Relaxed surfaces of PBa2I2Na (P-3m1)

Miller indices refer to the conventional cell with roughly a = 4.7 Å, c = 11.7 Å. A slab's termination, or an adsorbate's site, needn't be the most stable one. Unless it was free, the lattice is the bulk crystal's, which may come from another functional.

A (01-12) slab (10 Ba, 10 I, 5 Na and 5 P atoms), relaxed in r2SCAN+rVV10:
30
Lattice="4.6892 0 0 0 14.386 0 0 0 29.5562" pbc="T T F"
I 2.345 2.688 7.933
Ba 0 10.007 7.968
I 2.345 7.142 8.103
Na 0 4.88 8.237
P 2.345 11.995 8.189
Ba 0 14.167 8.235
Na 2.345 7.218 11.342
Ba 2.345 12.252 11.3
P 0 0.018 11.396
I 0 5 11.361
I 0 9.42 11.513
Ba 2.345 2.153 11.575
Ba 0 0.159 14.579
I 2.345 7.269 14.624
P 2.345 2.293 14.778
Na 0 9.486 14.778
I 2.345 11.703 14.932
Ba 0 4.427 14.977
Ba 2.345 2.433 17.981
I 0 9.552 18.043
P 0 4.568 18.16
Na 2.345 11.754 18.215
I 0 13.971 18.195
Ba 2.345 6.719 18.256
Ba 0 4.804 21.322
Na 0 14.092 21.319
P 2.345 6.977 21.367
I 2.345 11.83 21.453
I 2.345 1.898 21.624
Ba 0 8.964 21.588

A (0001) slab (4 Ba, 4 I, 2 Na and 2 P atoms), relaxed in r2SCAN+rVV10:
12
Lattice="4.6892 0 0 0 8.122 0 0 0 27.674" pbc="T T F"
Na 0 0.061 8.627
I 2.345 6.66 9.615
I 0 2.785 9.667
Ba 2.345 1.406 12.131
Ba 0 5.367 12.204
P 0 0.004 13.771
P 2.345 4.057 13.903
Ba 0 2.655 15.543
Ba 2.345 6.816 15.47
I 2.345 1.276 18.007
I 0 5.523 18.059
Na 2.345 4 19.047

A (01-13) slab (20 Ba, 20 I, 10 Na and 10 P atoms), relaxed in r2SCAN+rVV10:
60
Lattice="9.3785 0 0 -2.3446 17.0123 0 0 0 29.9722" pbc="T T F"
I 2.38 1.753 8.198
I 7.001 1.754 8.198
Na 0.002 3.487 8.288
Ba 7.033 16.119 9.047
Ba 2.346 16.117 9.066
P 0.002 13.978 9.459
P 4.689 13.973 9.459
Ba 2.342 12.003 9.635
Ba 7.039 12.004 9.63
I 0.001 9.222 10.313
I 4.691 9.271 10.323
Na 2.409 7.141 10.911
Na 6.971 7.14 10.912
I 0.001 4.955 10.966
I 4.69 4.944 11.086
Ba 2.378 2.138 11.85
Ba 7.002 2.138 11.85
P 0 0.033 12.099
P 2.345 17.008 12.142
Ba -0.01 14.89 12.424
Ba 4.7 14.888 12.424
I 7.036 12.146 13.231
I 2.343 12.151 13.23
Na 0.004 9.98 13.515
Na 4.686 9.982 13.523
I 2.337 7.792 13.929
I 7.042 7.794 13.93
Ba 0 5.034 14.761
Ba 4.689 5.033 14.77
P 2.345 2.908 14.986
P 7.034 2.908 14.986
Ba 0 0.784 15.202
Ba 4.69 0.783 15.211
I 0.007 15.037 16.043
I 4.681 15.035 16.042
Na 7.037 12.846 16.449
Na 2.341 12.849 16.457
I 0.001 10.678 16.742
I 4.687 10.683 16.741
Ba 2.355 7.939 17.548
Ba 7.023 7.941 17.548
P -0.001 5.82 17.83
P 4.689 5.784 17.873
Ba 2.312 3.679 18.123
Ba 7.066 3.678 18.123
I -0.001 0.872 18.887
I 4.689 0.861 19.007
Na -0.065 15.688 19.061
Na 4.752 15.688 19.06
I 7.032 13.558 19.649
I 2.344 13.606 19.659
Ba 0.003 10.826 20.337
Ba 4.684 10.825 20.342
P 2.342 8.851 20.513
P 7.034 8.855 20.513
Ba -0.002 6.711 20.907
Ba 4.69 6.71 20.925
Na 4.688 2.329 21.684
I 2.31 4.063 21.774
I 7.067 4.062 21.774

A (01-11) slab (16 Ba, 16 I, 8 Na and 8 P atoms), relaxed in r2SCAN+rVV10:
48
Lattice="9.3785 0 0 -2.3446 12.5492 0 0 0 31.17" pbc="T T F"
Na 0.002 6.172 8.341
I 2.382 7.891 8.53
I 6.995 7.883 8.537
Ba -0.006 10.578 9.171
Ba 4.695 10.581 9.172
P 7.033 12.454 9.927
P 2.345 12.41 9.951
Ba 2.373 1.92 10.576
Ba 7.006 1.919 10.575
I 0.001 4.743 10.985
I 4.689 4.745 11.009
Na 2.427 6.931 11.625
Na 6.953 6.922 11.636
I -0.004 9.001 12.402
I 4.694 9.049 12.435
Ba 2.338 11.801 13.006
Ba 7.04 11.815 12.984
P 2.343 1.309 13.673
P 7.035 1.307 13.671
Ba 0.002 3.32 14.404
Ba 4.688 3.33 14.377
I 2.341 6.159 14.803
I 7.037 6.152 14.816
Na -0.004 8.249 15.572
Na 4.693 8.243 15.598
I 2.349 10.333 16.367
I 7.03 10.34 16.354
Ba 2.346 0.612 16.793
Ba 7.032 0.623 16.766
P -0.001 2.635 17.499
P 4.691 2.633 17.497
Ba 2.351 4.691 18.164
Ba 7.027 4.677 18.186
I -0.004 7.443 18.735
I 4.693 7.491 18.768
Na 2.262 9.561 19.545
Na 7.114 9.57 19.534
I 0 11.747 20.161
I 4.688 11.749 20.185
Ba 0.028 2.023 20.595
Ba 4.661 2.023 20.594
P 7.034 4.038 21.243
P 2.344 4.082 21.219
Ba -0.006 5.911 21.998
Ba 4.695 5.914 21.999
I 2.307 8.601 22.64
I 7.073 8.609 22.633
Na 4.687 10.319 22.829

A (01-12) slab (14 Ba, 14 I, 7 Na and 7 P atoms), relaxed in r2SCAN+rVV10 with the first 10 atoms held:
42
Lattice="4.6892 0 0 0 14.386 0 0 0 36.26" pbc="T T F"
I 2.345 11.708 14.898
Ba 0 4.436 14.952
Ba 2.345 2.443 17.956
I 0 9.556 18.01
P 0 4.586 18.13
Na 2.345 11.779 18.13
I 0 14.001 18.25
Ba 2.345 6.728 18.304
Ba 0 4.735 21.308
I 2.345 11.849 21.362
I 2.345 2.681 7.93
Ba 0 10.002 7.963
I 2.345 7.137 8.099
Na 0 4.879 8.23
P 2.345 11.993 8.183
Ba 0 14.165 8.231
I 0 4.999 11.349
Ba 2.345 12.252 11.288
P 0 0.018 11.395
Na 2.345 7.215 11.353
I 0 9.416 11.506
Ba 2.345 2.15 11.569
Ba 0 0.162 14.584
I 2.345 7.27 14.637
P 2.345 2.294 14.77
Na 0 9.478 14.776
P 2.345 6.877 21.49
Na 0 14.079 21.484
I 2.345 1.901 21.623
Ba 0 9.009 21.676
Ba 2.345 7.021 24.691
I 0 14.141 24.754
Na 2.345 1.956 24.906
I 0 4.172 24.911
P 0 9.153 24.864
Ba 2.345 11.305 24.972
Na 0 4.292 28.03
Ba 0 9.392 28.029
P 2.345 11.564 28.077
I 2.345 2.034 28.161
I 2.345 6.49 28.33
Ba 0 13.555 28.297
